Relaxed structures from a DFT study of a free-standing (111) film of 5 cation layers cut from cubic (Fm-3m) ZrO2; with 4 H2O taken up on each face per 45 Å² cell

They can include metastable forms, forms that only their symmetry keeps from distorting, and reference structures, such as a clean host or a free molecule. Many lattices were held, and may come from another functional. Learned potentials proposed many of the starting structures, and made any amorphous part.

A film (16 H, 48 O and 20 Zr atoms), relaxed in r2SCAN+rVV10:
84
Lattice="7.1838 0 0 3.5919 6.2214 0 0 0 31.9" pbc="T T F"
H 3.963 2.29 7.003
H 9.351 5.4 7.004
H 2.701 0.358 7.481
H 1.661 2.161 7.482
H 8.089 3.469 7.481
H 7.049 5.272 7.482
O 7.924 2.501 7.581
O 6.128 5.612 7.58
O 3.373 1.948 7.679
O 8.761 5.059 7.679
H 6.001 1.392 7.921
H 4.205 4.502 7.921
O 5.835 1.296 8.864
O 4.039 4.406 8.864
O 1.862 1.075 9.559
O 7.25 4.186 9.559
Zr 3.737 2.158 9.758
Zr 9.125 5.268 9.758
Zr 7.439 2.221 9.998
Zr 5.643 5.332 9.998
O 4.048 0.263 10.482
O 2.252 3.374 10.483
O 5.308 3.065 10.785
O 10.696 6.176 10.785
O 7.503 2.258 12.022
O 5.707 5.369 12.022
O 3.516 2.03 12.381
O 8.904 5.14 12.381
Zr 0.057 0.033 12.863
Zr 5.445 3.143 12.863
Zr 3.721 0.074 12.998
Zr 1.925 3.185 12.998
O 5.661 1.194 13.519
O 3.865 4.305 13.519
O 1.659 0.958 13.84
O 7.046 4.068 13.84
O 3.813 0.127 15.045
O 2.017 3.238 15.045
O 5.217 3.011 15.363
O 10.604 6.122 15.363
Zr 1.769 1.021 15.893
Zr 7.157 4.132 15.893
Zr 5.419 1.054 16.009
Zr 3.623 4.165 16.009
O 7.358 2.174 16.538
O 5.562 5.285 16.538
O 3.374 1.948 16.857
O 8.762 5.059 16.857
O 5.528 1.117 18.062
O 3.732 4.228 18.062
O 1.526 0.881 18.382
O 6.914 3.992 18.382
Zr 3.467 2.001 18.904
Zr 8.855 5.112 18.904
Zr 7.13 2.043 19.038
Zr 5.335 5.154 19.038
O 3.671 0.046 19.521
O 1.875 3.156 19.521
O 5.073 2.928 19.879
O 10.461 6.039 19.879
O 7.267 2.121 21.116
O 5.471 5.232 21.116
O 3.141 1.813 21.417
O 8.528 4.923 21.417
Zr 5.138 2.966 21.903
Zr 10.526 6.076 21.903
Zr 8.839 3.029 22.141
Zr 7.043 6.14 22.141
O 5.326 1.001 22.34
O 3.53 4.111 22.34
O 1.353 0.781 23.037
O 6.741 3.892 23.037
H 1.189 0.686 23.98
H 6.577 3.797 23.98
O 3.815 0.128 24.221
O 2.019 3.239 24.221
O 4.651 2.685 24.318
O 10.039 5.795 24.318
H 4.486 1.717 24.418
H 3.731 3.025 24.418
H 9.874 4.828 24.418
H 9.119 6.136 24.418
H 8.612 2.898 24.896
H 6.816 6.008 24.897

A film (16 H, 48 O and 20 Zr atoms), relaxed in r2SCAN+rVV10:
84
Lattice="7.1838 0 0 3.5919 6.2214 0 0 0 32.1" pbc="T T F"
H 7.405 2.42 6.996
H 9.355 5.538 7.235
H 3.045 2.249 7.501
O 8.183 2.557 7.542
H 8.354 3.545 7.53
H 2.391 0.356 7.685
H 7.053 5.463 7.669
O 8.742 5.086 7.822
O 6.082 5.62 7.779
O 3.836 2.053 8.019
H 4.136 4.238 8.201
H 5.483 1.424 8.256
O 6.033 1.144 9.01
O 3.976 4.477 9.12
O 1.85 1.096 9.747
O 7.237 4.171 9.671
Zr 9.123 5.303 9.908
Zr 3.685 2.195 10.085
Zr 7.424 2.23 10.205
Zr 5.642 5.342 10.182
O 4.038 0.248 10.67
O 2.186 3.402 10.729
O 5.348 3.052 10.976
O 10.691 6.155 11.016
O 7.492 2.243 12.232
O 5.717 5.359 12.214
O 3.498 2.029 12.531
O 8.897 5.155 12.65
Zr 0.039 0.032 13.073
Zr 5.452 3.15 13.067
Zr 3.705 0.079 13.209
Zr 1.91 3.192 13.202
O 5.641 1.212 13.734
O 3.866 4.292 13.718
O 1.662 0.954 14.043
O 7.036 4.059 14.053
O 3.802 0.122 15.255
O 2.01 3.235 15.25
O 5.209 3.015 15.587
O 10.593 6.12 15.56
Zr 1.76 1.02 16.098
Zr 7.144 4.13 16.11
Zr 5.407 1.053 16.213
Zr 3.61 4.164 16.216
O 7.351 2.17 16.746
O 5.55 5.289 16.752
O 3.362 1.944 17.065
O 8.754 5.056 17.065
O 5.518 1.115 18.267
O 3.72 4.225 18.269
O 1.515 0.881 18.597
O 6.902 3.989 18.585
Zr 3.453 1.999 19.112
Zr 8.843 5.11 19.112
Zr 7.117 2.041 19.245
Zr 5.322 5.152 19.244
O 3.66 0.043 19.727
O 1.863 3.157 19.732
O 5.061 2.925 20.085
O 10.448 6.036 20.086
O 7.252 2.117 21.323
O 5.458 5.228 21.323
O 3.127 1.81 21.623
O 8.515 4.923 21.626
Zr 5.123 2.963 22.109
Zr 10.51 6.074 22.11
Zr 8.825 3.027 22.345
Zr 7.028 6.137 22.348
O 5.311 0.999 22.55
O 3.516 4.109 22.547
O 1.339 0.778 23.242
O 6.726 3.889 23.242
H 1.176 0.684 24.186
H 6.562 3.792 24.186
O 3.799 0.125 24.429
O 2.004 3.236 24.426
O 4.636 2.683 24.526
O 10.024 5.792 24.525
H 4.472 1.716 24.625
H 3.715 3.023 24.624
H 9.858 4.824 24.623
H 9.104 6.133 24.624
H 8.598 2.895 25.101
H 6.801 6.004 25.104

A film (16 H, 48 O and 20 Zr atoms), relaxed in r2SCAN+rVV10:
84
Lattice="7.1838 0 0 3.5919 6.2214 0 0 0 33.5" pbc="T T F"
H 3.233 4.624 6.996
O 3.487 4.453 7.906
H 5.093 4.892 8.549
H 9.986 4.95 8.505
H 3.354 2.914 8.567
O 5.966 4.94 9.002
O 3.349 2.072 9.095
H 6.205 4.009 9.149
H 8.114 5.617 9.104
H 2.447 1.704 9.187
O 9.02 5.59 9.441
H 5.784 1.157 9.643
O 5.842 1.975 10.177
O 1.671 1.043 10.717
O 3.894 4.384 10.782
O 7.262 4.167 11.099
Zr 3.844 2.251 11.301
Zr 5.576 5.366 11.401
Zr 9.146 5.095 11.515
Zr 7.39 2.192 11.667
O 4.047 0.339 11.845
O 2.145 3.123 12.171
O 6.949 0.19 12.358
O 5.37 2.957 12.465
O 5.649 5.502 13.452
O 7.459 2.259 13.74
O 8.845 5.087 13.822
O 3.533 1.993 14.065
Zr 0.07 0.04 14.412
Zr 5.434 3.053 14.507
Zr 3.667 0.017 14.591
Zr 1.939 3.149 14.573
O 3.852 4.322 15.05
O 5.633 1.093 15.148
O 1.65 0.903 15.449
O 6.97 4.153 15.421
O 1.982 3.247 16.614
O 3.775 0.117 16.659
O 5.182 2.982 16.916
O 10.598 6.095 17.004
Zr 1.743 0.983 17.502
Zr 7.134 4.124 17.478
Zr 5.397 1.023 17.592
Zr 3.595 4.137 17.61
O 7.333 2.169 18.114
O 5.54 5.245 18.153
O 3.338 1.95 18.449
O 8.73 5.035 18.455
O 5.499 1.103 19.649
O 3.698 4.21 19.661
O 1.492 0.86 19.964
O 6.89 3.967 19.994
Zr 3.437 1.983 20.495
Zr 8.823 5.086 20.503
Zr 7.098 2.018 20.633
Zr 5.307 5.131 20.634
O 3.638 0.028 21.104
O 1.849 3.131 21.129
O 5.038 2.907 21.476
O 10.429 6.02 21.475
O 7.231 2.097 22.712
O 5.442 5.214 22.712
O 3.112 1.787 23.022
O 8.493 4.904 23.011
Zr 5.103 2.94 23.499
Zr 10.493 6.055 23.498
Zr 8.807 3.006 23.73
Zr 7.01 6.116 23.749
O 5.295 0.977 23.947
O 3.497 4.09 23.933
O 1.319 0.758 24.634
O 6.707 3.869 24.632
H 1.149 0.663 25.577
H 6.545 3.772 25.576
O 3.779 0.103 25.828
O 1.986 3.218 25.812
O 4.615 2.666 25.917
O 10.01 5.77 25.921
H 4.454 1.698 26.02
H 3.693 3.003 26.013
H 9.84 4.803 26.016
H 9.092 6.114 26.022
H 8.58 2.875 26.487
H 6.78 5.986 26.504
